Relaxed structures: CuHg2GaTe3S

Biaxial strain was applied to CuHg2GaTe3S in the (001) plane. Positive strain is tensile. Indices refer to the conventional cell of the ordered crystal (Cm). The atoms and the rest of the lattice relaxed, so that the only stress is the imposed one.

CuHg2GaTe3S (Cm), relaxed in PBEsol (our DFT code):
{"group": "Cm", "cell": {"a": 8.49, "b": 8.569, "c": 7.447, "beta": 124.25}, "sites": [["Cu", "2a", 0.04, 0, 0.0205], ["Ga", "2a", 0.4841, 0, 0.009], ["Hg", "4b", 0.4888, 0.2356, 0.4847], ["S", "2a", 0.3611, 0, 0.2226], ["Te", "2a", 0.3646, 0.5, 0.2198], ["Te", "4b", 0.3863, 0.2591, 0.7793]]}

CuHg2GaTe3S (Cm), relaxed in N12 (VASP):
{"group": "Cm", "cell": {"a": 8.587, "b": 8.614, "c": 7.478, "beta": 124.46}, "sites": [["Cu", "2a", 0.4558, 0.5, 0.9822], ["Ga", "2a", 0.0166, 0.5, 0.9889], ["Hg", "4b", 0.0114, 0.2597, 0.5132], ["S", "2a", 0.1345, 0.5, 0.7773], ["Te", "2a", 0.1409, 0, 0.786], ["Te", "4b", 0.1147, 0.2432, 0.2197]]}

CuHg2GaTe3S (Cm), relaxed in LDA (CP2K):
{"group": "Cm", "cell": {"a": 8.441, "b": 8.532, "c": 7.403, "beta": 124.29}, "sites": [["Cu", "2a", 0.039, 0, 0.0211], ["Ga", "2a", 0.4846, 0, 0.009], ["Hg", "4b", 0.489, 0.2331, 0.484], ["S", "2a", 0.3599, 0, 0.2213], ["Te", "2a", 0.3651, 0.5, 0.2221], ["Te", "4b", 0.3867, 0.2586, 0.7792]]}

CuHg2GaTe3S (Cm), +1.2% biaxial strain in the (001) plane, relaxed in PBEsol (our DFT code):
{"group": "Cm", "cell": {"a": 8.592, "b": 8.672, "c": 7.398, "beta": 124.99}, "sites": [["Cu", "2a", 0.0401, 0, 0.02], ["Ga", "2a", 0.4843, 0, 0.0095], ["Hg", "4b", 0.4889, 0.2361, 0.4846], ["S", "2a", 0.3613, 0, 0.2229], ["Te", "2a", 0.3637, 0.5, 0.2191], ["Te", "4b", 0.3864, 0.2585, 0.7797]]}

CuHg2GaTe3S (Cm), +1.2% biaxial strain in the (001) plane, relaxed in r2SCAN (our DFT code):
{"group": "Cm", "cell": {"a": 8.671, "b": 8.742, "c": 7.47, "beta": 125.03}, "sites": [["Cu", "2a", 0.0397, 0, 0.0186], ["Ga", "2a", 0.4842, 0, 0.0102], ["Hg", "4b", 0.4894, 0.2367, 0.4855], ["S", "2a", 0.3628, 0, 0.2208], ["Te", "2a", 0.3609, 0.5, 0.2193], ["Te", "4b", 0.3868, 0.2562, 0.7801]]}

CuHg2GaTe3S (Cm), +1.2% biaxial strain in the (001) plane, relaxed in HSE06 (our DFT code):
{"group": "Cm", "cell": {"a": 8.779, "b": 8.763, "c": 7.426, "beta": 125.46}, "sites": [["Cu", "2a", 0.4568, 0.5, 0.9834], ["Ga", "2a", 0.0142, 0.5, 0.9879], ["Hg", "4b", 0.0107, 0.2608, 0.5129], ["S", "2a", 0.1304, 0.5, 0.774], ["Te", "2a", 0.1436, 0, 0.7828], ["Te", "4b", 0.1168, 0.2463, 0.223]]}

CuHg2GaTe3S (Cm), +2.4% biaxial strain in the (001) plane, relaxed in PBEsol (our DFT code):
{"group": "Cm", "cell": {"a": 8.694, "b": 8.774, "c": 7.348, "beta": 125.75}, "sites": [["Cu", "2a", 0.4595, 0.5, 0.9806], ["Ga", "2a", 0.0155, 0.5, 0.9898], ["Hg", "4b", 0.0112, 0.2634, 0.5156], ["S", "2a", 0.1383, 0.5, 0.7767], ["Te", "2a", 0.1373, 0, 0.7818], ["Te", "4b", 0.1135, 0.242, 0.2199]]}

CuHg2GaTe3S (Cm), +2.4% biaxial strain in the (001) plane, relaxed in r2SCAN (our DFT code):
{"group": "Cm", "cell": {"a": 8.774, "b": 8.845, "c": 7.421, "beta": 125.77}, "sites": [["Cu", "2a", 0.0404, 0, 0.0175], ["Ga", "2a", 0.4844, 0, 0.0109], ["Hg", "4b", 0.4894, 0.2373, 0.4855], ["S", "2a", 0.3634, 0, 0.2214], ["Te", "2a", 0.3595, 0.5, 0.2184], ["Te", "4b", 0.3868, 0.2556, 0.7804]]}

CuHg2GaTe3S (Cm), +2.4% biaxial strain in the (001) plane, relaxed in HSE06 (our DFT code):
{"group": "Cm", "cell": {"a": 8.883, "b": 8.867, "c": 7.384, "beta": 126.19}, "sites": [["Cu", "2a", 0.4554, 0.5, 0.986], ["Ga", "2a", 0.0141, 0.5, 0.9868], ["Hg", "4b", 0.0107, 0.26, 0.5127], ["S", "2a", 0.1293, 0.5, 0.7729], ["Te", "2a", 0.1457, 0, 0.784], ["Te", "4b", 0.117, 0.2469, 0.2225]]}

CuHg2GaTe3S (Cm), +3.6% biaxial strain in the (001) plane, relaxed in PBEsol (our DFT code):
{"group": "Cm", "cell": {"a": 8.796, "b": 8.877, "c": 7.296, "beta": 126.53}, "sites": [["Cu", "2a", 0.4589, 0.5, 0.9815], ["Ga", "2a", 0.0152, 0.5, 0.9891], ["Hg", "4b", 0.0113, 0.2629, 0.5157], ["S", "2a", 0.1378, 0.5, 0.7763], ["Te", "2a", 0.1385, 0, 0.783], ["Te", "4b", 0.1134, 0.2425, 0.2194]]}

CuHg2GaTe3S (Cm), +3.6% biaxial strain in the (001) plane, relaxed in N12 (VASP):
{"group": "Cm", "cell": {"a": 8.897, "b": 8.924, "c": 7.346, "beta": 126.71}, "sites": [["Cu", "2a", 0.4504, 0.5, 0.9907], ["Ga", "2a", 0.0155, 0.5, 0.9848], ["Hg", "4b", 0.0122, 0.2572, 0.5123], ["S", "2a", 0.1315, 0.5, 0.7742], ["Te", "2a", 0.1474, 0, 0.7899], ["Te", "4b", 0.1153, 0.2449, 0.2178]]}

CuHg2GaTe3S (Cm), +3.6% biaxial strain in the (001) plane, relaxed in r2SCAN (our DFT code):
{"group": "Cm", "cell": {"a": 8.877, "b": 8.949, "c": 7.372, "beta": 126.53}, "sites": [["Cu", "2a", 0.0417, 0, 0.0156], ["Ga", "2a", 0.4848, 0, 0.012], ["Hg", "4b", 0.4891, 0.2381, 0.4855], ["S", "2a", 0.3642, 0, 0.2221], ["Te", "2a", 0.3579, 0.5, 0.2174], ["Te", "4b", 0.3866, 0.2551, 0.7809]]}

CuHg2GaTe3S (Cm), +3.6% biaxial strain in the (001) plane, relaxed in HSE06 (our DFT code):
{"group": "Cm", "cell": {"a": 8.987, "b": 8.971, "c": 7.343, "beta": 126.95}, "sites": [["Cu", "2a", 0.4521, 0.5, 0.9908], ["Ga", "2a", 0.0136, 0.5, 0.9849], ["Hg", "4b", 0.0115, 0.2588, 0.5122], ["S", "2a", 0.1277, 0.5, 0.7712], ["Te", "2a", 0.1485, 0, 0.7854], ["Te", "4b", 0.1176, 0.2475, 0.2217]]}

CuHg2GaTe3S (Cm), +3.6% biaxial strain in the (001) plane, relaxed in LDA (CP2K):
{"group": "Cm", "cell": {"a": 8.744, "b": 8.839, "c": 7.251, "beta": 126.59}, "sites": [["Cu", "2a", 0.4597, 0.5, 0.9801], ["Ga", "2a", 0.0149, 0.5, 0.9895], ["Hg", "4b", 0.0114, 0.2652, 0.5166], ["S", "2a", 0.139, 0.5, 0.7778], ["Te", "2a", 0.1376, 0, 0.7804], ["Te", "4b", 0.113, 0.2429, 0.2195]]}

CuHg2GaTe3S (Cm), +3.6% biaxial strain in the (001) plane, other dimensions held, relaxed in PBEsol (our DFT code):
{"group": "Cm", "cell": {"a": 8.796, "b": 8.877, "c": 7.533, "beta": 125.2}, "sites": [["Cu", "2a", 0.0411, 0, 0.0172], ["Ga", "2a", 0.4834, 0, 0.0109], ["Hg", "4b", 0.4897, 0.2385, 0.4857], ["S", "2a", 0.3611, 0, 0.2227], ["Te", "2a", 0.3618, 0.5, 0.2183], ["Te", "4b", 0.3865, 0.2574, 0.7797]]}

CuHg2GaTe3S (Cm), +3.6% biaxial strain in the (001) plane, other dimensions held, relaxed in r2SCAN (our DFT code):
{"group": "Cm", "cell": {"a": 8.877, "b": 8.949, "c": 7.605, "beta": 125.25}, "sites": [["Cu", "2a", 0.4566, 0.5, 0.9872], ["Ga", "2a", 0.0167, 0.5, 0.9874], ["Hg", "4b", 0.0101, 0.2597, 0.5129], ["S", "2a", 0.1364, 0.5, 0.7788], ["Te", "2a", 0.1429, 0, 0.7818], ["Te", "4b", 0.1136, 0.2452, 0.2195]]}

CuHg2GaTe3S (Cm), +3.6% biaxial strain in the (001) plane, other dimensions held, relaxed in HSE06 (our DFT code):
{"group": "Cm", "cell": {"a": 8.987, "b": 8.971, "c": 7.562, "beta": 125.72}, "sites": [["Cu", "2a", 0.4493, 0.5, 0.9969], ["Ga", "2a", 0.0149, 0.5, 0.9836], ["Hg", "4b", 0.0107, 0.257, 0.5102], ["S", "2a", 0.1283, 0.5, 0.7719], ["Te", "2a", 0.15, 0, 0.7821], ["Te", "4b", 0.1181, 0.2485, 0.2225]]}
